Relaxed structures from a DFT study of interstitial F in SiGe (F-43m)

They can include metastable forms and reference structures, such as a clean host or a free molecule. Learned potentials proposed many of the starting structures, and made any amorphous part.

A periodic cell (FGe128Si128, charge +1), relaxed in HSE06:
257
Lattice="-11.1025 11.1025 11.1025 11.1025 -11.1025 11.1025 11.1025 11.1025 -11.1025" pbc="T T T"
Si 9.711 9.72 -9.712
Ge 8.326 8.33 -8.325
Si 6.937 9.717 -6.936
Si 12.487 9.715 -6.939
Si 9.711 12.49 -6.938
Si 6.936 15.266 -6.938
Ge 5.55 8.327 -5.55
Ge 11.102 8.325 -5.554
Ge 8.324 11.103 -5.549
Ge 5.548 13.877 -5.55
Si 4.165 4.164 -4.166
Si 9.714 4.164 -4.159
Si 15.266 4.164 -4.161
Si 6.938 6.939 -4.165
Si 12.489 6.937 -4.165
Si 9.714 9.713 -4.166
Si 6.937 12.491 -4.161
Si 4.162 15.265 -4.158
Ge 2.777 2.776 -2.778
Ge 8.326 2.774 -2.775
Ge 13.879 2.779 -2.772
Ge 5.551 5.55 -2.779
Ge 11.103 5.552 -2.775
Ge 2.774 8.331 -2.775
Ge 8.328 8.326 -2.779
Ge 13.877 8.325 -2.778
Ge 5.546 11.103 -2.775
Ge 11.101 11.1 -2.778
Ge 5.551 16.651 -2.773
Si 9.712 1.387 -1.387
Si 15.264 1.392 -1.384
Si 6.939 4.162 -1.389
Si 12.49 4.165 -1.387
Si 4.164 6.936 -1.389
Si 9.715 6.939 -1.389
Si 1.386 9.711 -1.371
Si 6.941 9.713 -1.389
Si 12.489 9.713 -1.391
Si 4.166 12.491 -1.371
Si 4.162 18.036 -1.387
Ge 2.777 0.002 -0.001
Ge 13.868 0.009 -0.001
Ge 19.429 0.005 0.004
Ge 0.002 2.777 0.002
Ge 5.551 2.773 -0.003
Ge 11.104 2.773 -0.002
Ge 16.654 2.778 0.002
Ge 2.777 5.547 -0.004
Ge 8.342 5.536 -0.004
Ge 13.88 5.553 -0.001
Ge 0.003 8.313 0.004
Ge 5.593 8.284 -0.006
Ge 11.104 8.326 -0.003
Ge 2.879 10.998 0.012
Ge 8.33 11.101 -0.004
Ge 5.564 13.874 0.004
Ge 2.764 16.657 0.013
F 0.723 13.156 0.724
Si 4.163 -1.387 1.385
Si 9.711 -1.389 1.387
Si 15.248 -1.371 1.392
Si 1.384 1.387 1.384
Si 6.937 1.385 1.385
Si 12.486 1.391 1.388
Si 18.04 1.391 1.39
Si 4.162 4.159 1.383
Si 9.722 4.155 1.387
Si 15.267 4.166 1.387
Si 1.392 6.928 1.392
Si 6.964 6.913 1.389
Si 12.492 6.94 1.385
Si 4.238 9.639 1.418
Si -1.371 9.711 1.387
Si 9.718 9.716 1.383
Si 6.949 12.485 1.392
Si 4.166 15.248 1.387
Si 1.383 18.058 1.384
Si 1.693 12.184 1.694
Ge 2.777 -2.77 2.777
Ge 13.876 -2.776 2.776
Ge -0.001 0.002 2.777
Ge 5.551 -0.001 2.774
Ge 11.101 -0.002 2.773
Ge 16.653 0.002 2.776
Ge -2.778 2.776 2.778
Ge 2.766 2.776 2.766
Ge 8.327 2.772 2.77
Ge 13.879 2.776 2.773
Ge -0.004 5.547 2.777
Ge 5.553 5.542 2.769
Ge 11.106 5.551 2.77
Ge -2.775 8.331 2.774
Ge 2.789 8.296 2.789
Ge 8.335 8.324 2.769
Ge 5.581 11.088 2.789
Ge 0.013 16.657 2.765
Ge 5.546 16.652 2.774
Ge 0.012 10.998 2.879
Ge 2.879 13.865 2.88
Si 4.146 1.384 4.146
Si 9.713 -4.161 4.165
Si 15.263 -4.162 4.166
Si 6.937 -1.391 4.161
Si 12.487 -1.389 4.162
Si 9.711 1.384 4.158
Si 15.266 1.39 4.162
Si 1.383 4.159 4.162
Si 6.934 4.157 4.152
Si 12.493 4.166 4.158
Si -1.389 6.936 4.164
Si 4.174 6.918 4.174
Si 9.72 6.943 4.152
Si 1.417 9.639 4.238
Si 6.959 9.703 4.174
Si -1.371 12.491 4.167
Si 4.238 12.46 4.239
Si 1.386 15.248 4.167
Si -4.159 15.265 4.162
Si -1.388 18.036 4.162
Si 4.161 18.041 4.161
Ge 8.326 -0.002 5.547
Ge 13.879 -0.002 5.545
Ge 5.522 2.779 5.522
Ge 11.097 2.78 5.538
Ge 8.313 5.564 5.528
Ge 13.879 5.551 5.547
Ge 11.098 8.356 5.522
Ge -2.775 11.103 5.547
Ge -5.55 13.877 5.549
Ge 2.774 16.652 5.547
Ge 8.328 -5.549 5.552
Ge 13.877 -5.55 5.553
Ge 5.55 -2.777 5.551
Ge 11.102 -2.774 5.553
Ge 2.773 -0.001 5.551
Ge -0.003 2.773 5.552
Ge -2.779 5.55 5.552
Ge 2.768 5.542 5.554
Ge -5.551 8.327 5.551
Ge -0.006 8.284 5.594
Ge 5.552 8.326 5.552
Ge 2.789 11.088 5.581
Ge 8.335 11.109 5.554
Ge 0.003 13.874 5.565
Ge 5.593 13.883 5.594
Ge -2.774 16.651 5.552
Si 9.715 -6.938 6.939
Si 6.938 -4.163 6.939
Si 12.489 -4.162 6.941
Si 4.161 -1.391 6.938
Si 9.715 -1.387 6.944
Si 15.263 -1.386 6.939
Si 1.384 1.385 6.938
Si 6.89 1.379 6.891
Si 12.486 1.391 6.922
Si -1.389 4.162 6.939
Si 4.152 4.157 6.935
Si 9.699 4.178 6.903
Si -4.165 6.939 6.939
Si 6.936 6.941 6.936
Si 12.499 6.987 6.891
Si -6.937 9.717 6.938
Si -1.389 9.713 6.942
Si 9.72 9.726 6.935
Si -4.162 12.491 6.937
Si 1.392 12.485 6.95
Si 1.389 6.913 6.965
Si 4.174 9.703 6.96
Si 6.964 12.488 6.965
Ge 8.242 2.808 8.242
Ge 11.069 5.635 8.242
Ge 8.342 -8.323 8.342
Ge 11.103 -5.552 8.326
Ge 5.551 -5.549 8.328
Ge 8.329 -2.776 8.329
Ge 5.547 -0.002 8.327
Ge 11.115 0.01 8.323
Ge -2.776 2.774 8.326
Ge 2.77 2.772 8.327
Ge 13.867 2.762 8.323
Ge -0.005 5.536 8.342
Ge 5.527 5.564 8.314
Ge -8.326 8.33 8.327
Ge -2.779 8.326 8.328
Ge 2.768 8.324 8.335
Ge 8.313 8.35 8.314
Ge -5.55 11.103 8.325
Ge -0.004 11.101 8.33
Ge 5.553 11.109 8.335
Si 9.599 1.381 9.599
Si 12.496 4.278 9.599
Si 9.722 -9.714 9.722
Si 6.939 -6.938 9.716
Si 12.49 -6.94 9.713
Si 4.164 -4.161 9.714
Si 9.714 -4.168 9.714
Si 6.944 -1.387 9.715
Si -1.387 1.387 9.713
Si 4.157 1.384 9.712
Si -4.16 4.164 9.714
Si 1.386 4.155 9.722
Si 6.903 4.178 9.7
Si -1.389 6.939 9.716
Si 4.152 6.943 9.72
Si 9.699 6.974 9.7
Si -9.712 9.72 9.712
Si -4.166 9.713 9.714
Si 1.383 9.716 9.719
Si 6.934 9.726 9.72
Si -6.938 12.49 9.712
Ge 10.688 3.189 10.689
Ge 8.326 -5.552 11.104
Ge 5.552 -2.773 11.103
Ge 2.773 -0.002 11.102
Ge 8.323 0.01 11.115
Ge -0.003 2.773 11.105
Ge 5.538 2.78 11.098
Ge -2.776 5.552 11.104
Ge 2.77 5.55 11.106
Ge 8.242 5.635 11.069
Ge -5.554 8.325 11.103
Ge -0.003 8.326 11.104
Ge 11.097 8.34 11.098
Ge 5.522 8.356 11.099
Ge -2.778 11.1 11.102
Si 9.712 -6.94 12.491
Si 6.941 -4.162 12.489
Si 4.162 -1.389 12.488
Si 1.388 1.391 12.487
Si 6.921 1.391 12.486
Si -1.387 4.165 12.491
Si 4.157 4.166 12.493
Si 9.599 4.278 12.497
Si -4.166 6.937 12.489
Si 1.384 6.94 12.492
Si 6.89 6.987 12.499
Ge 5.553 -5.55 13.877
Ge 2.775 -2.776 13.876
Ge -0.001 0.009 13.869
Ge 5.545 -0.002 13.88
Ge -2.773 2.779 13.88
Ge 2.773 2.776 13.88
Ge 8.323 2.762 13.867
Ge -0.001 5.553 13.88
Ge 5.547 5.551 13.88
Ge -2.778 8.325 13.877
Si 1.391 -1.371 15.249
Si 4.166 -4.162 15.263
Si 6.939 -1.386 15.264
Si -1.384 1.392 15.265
Si 4.162 1.39 15.266
Si -4.161 4.164 15.267
Si 1.387 4.166 15.267
Ge 2.775 0.002 16.654
Ge 0.001 2.778 16.654
Si 1.389 1.391 18.04
Ge 0.003 0.005 19.43

A periodic cell (FGe128Si128, charge -1), relaxed in HSE06:
257
Lattice="-11.1025 11.1025 11.1025 11.1025 -11.1025 11.1025 11.1025 11.1025 -11.1025" pbc="T T T"
Si 9.681 12.512 -6.972
Si 9.711 6.945 -6.942
Si 6.946 9.703 -6.899
Ge 8.326 5.553 -5.552
Ge 13.878 5.555 -5.554
Ge 11.102 8.329 -5.551
Ge 5.549 8.311 -5.538
Ge 8.342 11.109 -5.547
Ge 5.557 13.893 -5.547
Si 4.162 4.16 -4.16
Si 9.713 4.165 -4.165
Si 15.257 4.165 -4.165
Si 6.936 6.93 -4.154
Si 12.489 6.941 -4.164
Si 4.161 9.713 -4.161
Si 9.718 9.718 -4.159
Si 6.94 12.492 -4.166
Si 4.166 15.27 -4.159
Ge 2.774 2.774 -2.774
Ge 8.328 2.776 -2.775
Ge 19.426 2.773 -2.766
Ge 5.55 5.545 -2.768
Ge 11.099 5.555 -2.775
Ge 2.775 8.326 -2.773
Ge 8.325 8.328 -2.776
Ge 5.552 11.104 -2.777
Ge 2.777 13.877 -2.776
Si 4.162 1.387 -1.386
Si 9.717 1.388 -1.388
Si 15.265 1.419 -1.387
Si 1.392 4.168 -1.384
Si 6.939 4.16 -1.383
Si 12.488 4.165 -1.395
Si 4.164 6.94 -1.385
Si 9.711 6.943 -1.388
Si 1.389 9.716 -1.385
Si 6.938 9.717 -1.388
Si 4.165 12.49 -1.388
Si 1.391 15.263 -1.388
Ge 2.773 0.001 0.001
Ge 13.877 0.005 0.005
Ge 0.004 2.791 0.006
Ge 5.55 2.774 0.003
Ge 11.103 2.779 0
Ge 16.635 2.873 -0.018
Ge 2.778 5.555 0.002
Ge 8.326 5.553 0.002
Ge 13.862 5.565 -0.002
Ge 0.003 8.33 0.002
Ge 5.552 8.329 0.001
Ge 11.095 8.334 0
Ge 2.777 11.104 0.001
Ge 8.325 11.105 0
Ge 0.001 13.877 0.002
Ge 5.553 13.877 0
Ge 2.783 16.647 0
Ge 0.013 19.414 -0.002
F 16.807 0.154 0.154
Si 17.872 1.219 1.219
Si 4.162 -1.386 1.387
Si 9.717 -1.389 1.388
Si 15.266 -1.388 1.419
Si 1.385 1.389 1.389
Si 6.94 1.385 1.385
Si 12.487 1.387 1.388
Si 4.162 4.163 1.389
Si 9.715 4.164 1.387
Si 15.254 4.203 1.395
Si 1.38 6.932 1.391
Si 6.938 6.94 1.389
Si 12.48 6.948 1.386
Si -1.389 9.714 1.389
Si 4.16 9.712 1.39
Si 9.71 9.719 1.389
Si 1.388 12.49 1.389
Si 6.935 12.487 1.389
Si -1.387 15.266 1.387
Si 4.167 15.262 1.389
Si 1.396 18.032 1.386
Si -1.349 20.805 1.396
Ge 19.328 2.675 2.675
Ge 2.774 -2.774 2.774
Ge 8.328 -2.775 2.776
Ge 19.426 -2.766 2.773
Ge 0.004 0.006 2.791
Ge 5.55 0.003 2.774
Ge 11.103 0 2.779
Ge 2.773 2.777 2.777
Ge 8.328 2.772 2.772
Ge 13.887 2.773 2.773
Ge -0.016 5.536 2.767
Ge 5.55 5.55 2.776
Ge 11.104 5.55 2.776
Ge -2.775 8.324 2.777
Ge 2.77 8.322 2.775
Ge 8.326 8.328 2.777
Ge -0.001 11.102 2.776
Ge 5.548 11.1 2.778
Ge 2.776 13.878 2.777
Ge 8.322 13.874 2.777
Ge -0.001 16.655 2.776
Ge 16.635 -0.018 2.873
Si 18.062 4.131 4.131
Si 4.162 -4.16 4.16
Si 9.713 -4.165 4.165
Si 15.257 -4.165 4.165
Si 1.392 -1.384 4.168
Si 6.939 -1.383 4.16
Si 12.488 -1.396 4.165
Si 4.162 1.389 4.163
Si 9.714 1.386 4.165
Si 15.254 1.395 4.203
Si 1.38 4.163 4.163
Si 6.94 4.158 4.158
Si 12.496 4.16 4.16
Si -1.389 6.932 4.163
Si 4.161 6.938 4.164
Si 9.716 6.937 4.163
Si -4.163 9.714 4.163
Si 1.386 9.713 4.164
Si 6.938 9.714 4.167
Si -1.394 12.491 4.158
Si 4.162 12.49 4.167
Si -4.165 15.266 4.165
Si 1.386 15.268 4.163
Ge 5.55 -2.768 5.545
Ge -0.015 2.767 5.537
Ge -2.785 5.536 5.537
Ge 8.326 5.544 5.544
Ge 11.105 8.327 5.548
Ge -0.008 13.878 5.544
Ge 8.326 -5.552 5.553
Ge 13.878 -5.554 5.555
Ge 11.099 -2.775 5.555
Ge 2.778 0.001 5.555
Ge 8.326 0.001 5.553
Ge 13.862 -0.002 5.565
Ge 5.55 2.776 5.551
Ge 11.104 2.776 5.551
Ge 2.771 5.55 5.551
Ge 13.88 5.551 5.552
Ge -5.55 8.33 5.555
Ge -0.001 8.323 5.551
Ge 5.549 8.324 5.552
Ge -2.776 11.102 5.551
Ge 2.772 11.101 5.552
Ge 8.33 11.102 5.553
Ge -5.55 13.877 5.553
Ge 5.551 13.882 5.553
Si 9.711 -6.943 6.946
Si 6.936 -4.154 6.93
Si 12.489 -4.165 6.941
Si 4.164 -1.385 6.941
Si 9.711 -1.388 6.943
Si 1.38 1.391 6.932
Si 6.938 1.389 6.94
Si 12.48 1.386 6.948
Si -1.389 4.163 6.932
Si 4.161 4.164 6.938
Si 9.716 4.163 6.938
Si -4.161 6.932 6.932
Si 1.392 6.944 6.944
Si 6.942 6.93 6.93
Si 12.491 6.938 6.938
Si -6.937 9.716 6.941
Si -1.388 9.713 6.938
Si 4.17 9.721 6.94
Si 9.715 9.707 6.937
Si -4.163 12.49 6.94
Si 1.378 12.494 6.93
Si 6.938 12.49 6.936
Ge 11.102 -5.551 8.329
Ge 5.549 -5.538 8.311
Ge 2.775 -2.773 8.327
Ge 8.325 -2.776 8.329
Ge 0.003 0.001 8.33
Ge 5.552 0.001 8.329
Ge 11.095 0 8.335
Ge -2.775 2.777 8.325
Ge 2.77 2.775 8.322
Ge 8.326 2.777 8.328
Ge 11.105 5.548 8.328
Ge -5.55 5.555 8.33
Ge -0.001 5.55 8.323
Ge 5.549 5.552 8.324
Ge -8.325 8.326 8.327
Ge -2.777 8.322 8.322
Ge 2.781 8.333 8.333
Ge 8.322 8.316 8.316
Ge -5.551 11.104 8.329
Ge 0 11.101 8.324
Ge 5.556 11.108 8.326
Ge 2.764 13.874 8.316
Si 6.946 -6.899 9.703
Si 4.161 -4.161 9.713
Si 9.718 -4.159 9.718
Si 1.389 -1.385 9.717
Si 6.938 -1.388 9.717
Si -1.389 1.389 9.714
Si 4.16 1.39 9.712
Si 9.711 1.389 9.719
Si -4.163 4.163 9.714
Si 1.386 4.164 9.714
Si 6.939 4.166 9.714
Si -6.937 6.94 9.717
Si -1.388 6.938 9.714
Si 4.17 6.94 9.722
Si 9.715 6.937 9.707
Si -9.713 9.713 9.713
Si -4.162 9.712 9.712
Si 1.388 9.721 9.722
Si 6.97 9.715 9.715
Ge 8.342 -5.547 11.109
Ge 5.552 -2.778 11.104
Ge 2.777 0.001 11.104
Ge 8.325 0 11.105
Ge -0.001 2.776 11.102
Ge 5.548 2.778 11.1
Ge -2.776 5.551 11.102
Ge 2.772 5.552 11.101
Ge 8.33 5.552 11.103
Ge -5.551 8.329 11.104
Ge 0 8.324 11.101
Ge 5.556 8.326 11.108
Ge -2.774 11.1 11.1
Ge 8.424 11.084 11.085
Si 9.681 -6.972 12.512
Si 6.94 -4.166 12.492
Si 4.165 -1.388 12.49
Si 1.388 1.389 12.49
Si 6.935 1.389 12.487
Si -1.394 4.158 12.492
Si 4.162 4.167 12.491
Si -4.163 6.94 12.49
Si 1.378 6.93 12.494
Si 6.938 6.936 12.49
Ge 5.557 -5.547 13.894
Ge 2.777 -2.776 13.877
Ge 0.001 0.001 13.878
Ge 5.553 0 13.877
Ge 2.776 2.777 13.878
Ge 8.322 2.777 13.875
Ge -0.008 5.544 13.878
Ge -5.55 5.553 13.878
Ge 5.551 5.552 13.882
Ge 2.764 8.316 13.874
Si 4.166 -4.159 15.271
Si 1.391 -1.388 15.263
Si -1.387 1.386 15.267
Si 4.167 1.389 15.263
Si -4.165 4.164 15.267
Si 1.385 4.163 15.268
Ge 2.782 0 16.647
Ge -0.001 2.776 16.656
Si 1.396 1.386 18.032
Ge 0.013 -0.002 19.414
Si -1.349 1.395 20.806

A periodic cell (FGe128Si128, charge +1), relaxed in DD-r2SCAN (7.7% exact exchange):
257
Lattice="-11.0769 11.0769 11.0769 11.0769 -11.0769 11.0769 11.0769 11.0769 -11.0769" pbc="T T T"
Si 9.689 9.697 -9.688
Ge 8.307 8.311 -8.305
Si 6.922 9.694 -6.919
Si 9.689 12.461 -6.921
Si 6.921 15.231 -6.921
Ge 8.31 5.536 -5.537
Ge 5.538 8.308 -5.537
Ge 11.077 8.305 -5.54
Ge 8.306 11.077 -5.536
Ge 5.536 13.845 -5.536
Si 4.155 4.154 -4.156
Si 15.232 4.154 -4.151
Si 6.923 6.923 -4.154
Si 12.461 6.92 -4.155
Si 4.151 9.694 -4.153
Si 9.692 9.69 -4.156
Si 6.921 12.462 -4.151
Si 9.692 4.154 -4.149
Si 4.152 15.23 -4.148
Ge 2.772 2.769 -2.77
Ge 8.307 2.767 -2.768
Ge 13.848 2.772 -2.765
Ge 5.539 5.537 -2.771
Ge 11.078 5.539 -2.768
Ge 2.768 8.312 -2.767
Ge 8.309 8.306 -2.771
Ge 13.845 8.305 -2.77
Ge 5.534 11.078 -2.767
Ge 11.076 11.074 -2.77
Ge 5.539 16.612 -2.766
Si 9.69 1.384 -1.383
Si 15.229 1.389 -1.38
Si 1.385 4.152 -1.386
Si 6.923 4.152 -1.385
Si 12.462 4.155 -1.383
Si 4.155 6.92 -1.385
Si 9.694 6.922 -1.385
Si 1.384 9.689 -1.366
Si 6.926 9.691 -1.385
Si 12.461 9.69 -1.387
Si 4.157 12.462 -1.366
Si 4.152 17.994 -1.383
Ge 2.771 0.002 0
Ge 13.837 0.009 0
Ge 19.385 0.005 0.005
Ge 0.002 2.771 0.003
Ge 5.539 2.767 -0.002
Ge 11.079 2.766 -0.001
Ge 16.616 2.771 0.003
Ge 2.771 5.534 -0.003
Ge 8.323 5.523 -0.003
Ge 13.849 5.54 0
Ge 0.004 8.294 0.005
Ge 5.58 8.265 -0.005
Ge 11.079 8.307 -0.002
Ge 2.871 10.975 0.015
Ge 8.311 11.075 -0.003
Ge 5.552 13.842 0.005
Ge 2.758 16.617 0.014
F 0.721 13.127 0.721
Si 4.154 -1.384 1.383
Si 9.689 -1.386 1.385
Si 15.214 -1.368 1.389
Si 1.381 1.383 1.382
Si 6.922 1.382 1.382
Si 12.458 1.387 1.386
Si 17.999 1.387 1.387
Si 4.152 4.149 1.381
Si 9.7 4.145 1.384
Si -1.387 4.152 1.386
Si 15.232 4.156 1.385
Si 1.389 6.912 1.39
Si 6.949 6.897 1.387
Si 12.464 6.924 1.382
Si 4.228 9.617 1.415
Si -1.367 9.689 1.384
Si 9.696 9.693 1.381
Si 6.933 12.456 1.39
Si 4.157 15.212 1.384
Si 1.381 18.016 1.381
Si 1.688 12.158 1.689
Ge 2.771 -2.764 2.771
Ge 13.844 -2.77 2.77
Ge -0.001 0.002 2.772
Ge 5.538 -0.001 2.768
Ge 11.076 -0.002 2.768
Ge 16.615 0.001 2.77
Ge -2.771 2.769 2.772
Ge 2.76 2.769 2.761
Ge 8.308 2.765 2.765
Ge 13.848 2.769 2.768
Ge -0.004 5.534 2.772
Ge 5.541 5.529 2.763
Ge 11.081 5.537 2.765
Ge -2.768 8.312 2.769
Ge 2.783 8.277 2.784
Ge 8.316 8.305 2.763
Ge 5.568 11.062 2.784
Ge 0.013 16.617 2.759
Ge 5.534 16.613 2.769
Ge 0.014 10.975 2.871
Ge 2.871 13.832 2.872
Si 4.137 1.38 4.138
Si 9.689 1.381 4.149
Si 6.919 4.147 4.143
Si 12.465 4.156 4.149
Si 9.698 6.927 4.143
Si 9.692 -4.152 4.156
Si 15.228 -4.153 4.158
Si 1.382 -1.384 4.155
Si 6.922 -1.388 4.152
Si 12.459 -1.386 4.154
Si 15.231 1.386 4.154
Si 1.38 4.149 4.153
Si -1.386 6.92 4.156
Si 4.165 6.902 4.165
Si 1.414 9.617 4.229
Si -4.153 9.694 4.152
Si 6.944 9.681 4.165
Si 4.228 12.431 4.229
Si -1.367 12.462 4.158
Si -4.149 15.23 4.153
Si 1.384 15.212 4.158
Si -1.384 17.994 4.153
Si 4.151 17.999 4.152
Ge 8.309 -5.536 5.54
Ge 13.845 -5.537 5.541
Ge 5.538 -2.771 5.538
Ge 11.077 -2.767 5.541
Ge 2.767 -0.001 5.539
Ge 8.307 -0.002 5.536
Ge 13.848 -0.002 5.534
Ge -0.003 2.767 5.54
Ge 5.51 2.772 5.51
Ge 11.072 2.773 5.526
Ge -2.772 5.537 5.54
Ge 2.762 5.529 5.542
Ge 13.848 5.538 5.536
Ge 8.294 5.551 5.515
Ge -5.537 8.308 5.538
Ge 5.539 8.306 5.54
Ge 11.073 8.336 5.51
Ge -2.768 11.078 5.534
Ge 8.316 11.083 5.542
Ge -5.537 13.845 5.537
Ge 2.768 16.613 5.534
Ge -0.005 8.265 5.581
Ge 2.783 11.062 5.569
Ge 0.004 13.842 5.552
Ge 5.58 13.851 5.581
Si 9.694 -6.923 6.924
Si 6.923 -4.153 6.924
Si 12.461 -4.152 6.926
Si 4.151 -1.388 6.922
Si 9.693 -1.384 6.929
Si 1.381 1.382 6.923
Si 6.875 1.375 6.876
Si 12.458 1.388 6.907
Si 4.142 4.147 6.919
Si -1.386 4.152 6.924
Si 9.677 4.168 6.888
Si -4.155 6.923 6.924
Si 1.386 6.897 6.949
Si 6.92 6.925 6.921
Si 12.47 6.97 6.876
Si -6.92 9.694 6.922
Si -1.386 9.691 6.926
Si 4.165 9.681 6.945
Si 9.698 9.703 6.919
Si -4.151 12.462 6.922
Si 1.389 12.456 6.934
Si 6.949 12.459 6.949
Ge 8.224 2.801 8.225
Ge 11.044 5.622 8.225
Ge 8.323 -8.304 8.323
Ge 5.539 -5.536 8.31
Ge 11.078 -5.539 8.308
Ge 8.31 -2.77 8.311
Ge 5.535 -0.002 8.308
Ge 11.09 0.011 8.306
Ge -2.769 2.767 8.308
Ge 2.764 2.765 8.309
Ge 13.835 2.756 8.306
Ge -0.004 5.523 8.323
Ge 5.515 5.551 8.295
Ge -8.306 8.311 8.308
Ge -2.772 8.306 8.31
Ge 2.762 8.305 8.317
Ge 8.294 8.331 8.295
Ge -5.536 11.077 8.306
Ge -0.004 11.075 8.312
Ge 5.541 11.083 8.317
Si 9.579 1.379 9.58
Si 12.467 4.267 9.579
Si 9.7 -9.692 9.701
Si 6.923 -6.923 9.694
Si 4.155 -4.152 9.692
Si 9.692 -4.159 9.693
Si 6.928 -1.384 9.694
Si -1.384 1.384 9.691
Si 4.148 1.381 9.69
Si 1.384 4.146 9.701
Si -4.15 4.154 9.693
Si 6.887 4.168 9.678
Si -1.386 6.922 9.694
Si 4.142 6.927 9.699
Si 9.677 6.959 9.678
Si -9.689 9.697 9.69
Si -4.156 9.69 9.692
Si 1.38 9.693 9.697
Si 6.919 9.703 9.699
Si -6.922 12.461 9.69
Ge 10.665 3.181 10.665
Ge 8.224 5.622 11.045
Ge 8.307 -5.539 11.079
Ge 5.54 -2.767 11.078
Ge 2.767 -0.002 11.077
Ge 8.305 0.011 11.091
Ge -0.002 2.766 11.08
Ge 5.526 2.773 11.073
Ge -2.769 5.539 11.079
Ge 2.764 5.537 11.081
Ge -5.541 8.305 11.078
Ge -0.003 8.307 11.079
Ge 5.51 8.336 11.074
Ge 11.072 8.32 11.073
Ge -2.771 11.074 11.077
Si 6.925 -4.152 12.461
Si 4.153 -1.386 12.46
Si 1.385 1.387 12.459
Si 6.906 1.388 12.458
Si -1.384 4.155 12.463
Si 4.148 4.156 12.465
Si 9.579 4.267 12.467
Si -4.156 6.92 12.461
Si 1.381 6.924 12.464
Si 6.875 6.97 12.471
Ge 5.54 -5.537 13.846
Ge 2.77 -2.77 13.845
Ge -0.001 0.009 13.838
Ge 5.533 -0.002 13.848
Ge -2.766 2.772 13.848
Ge 2.767 2.769 13.849
Ge 8.305 2.756 13.836
Ge -0.001 5.54 13.849
Ge 5.535 5.538 13.849
Ge -2.771 8.305 13.846
Si 4.157 -4.153 15.229
Si 1.388 -1.368 15.214
Si -1.381 1.389 15.23
Si 4.153 1.387 15.232
Si -4.151 4.154 15.233
Si 1.384 4.156 15.233
Ge 2.77 0.001 16.616
Ge 0.002 2.771 16.617
Si 1.387 1.387 18
Ge 0.004 0.005 19.386
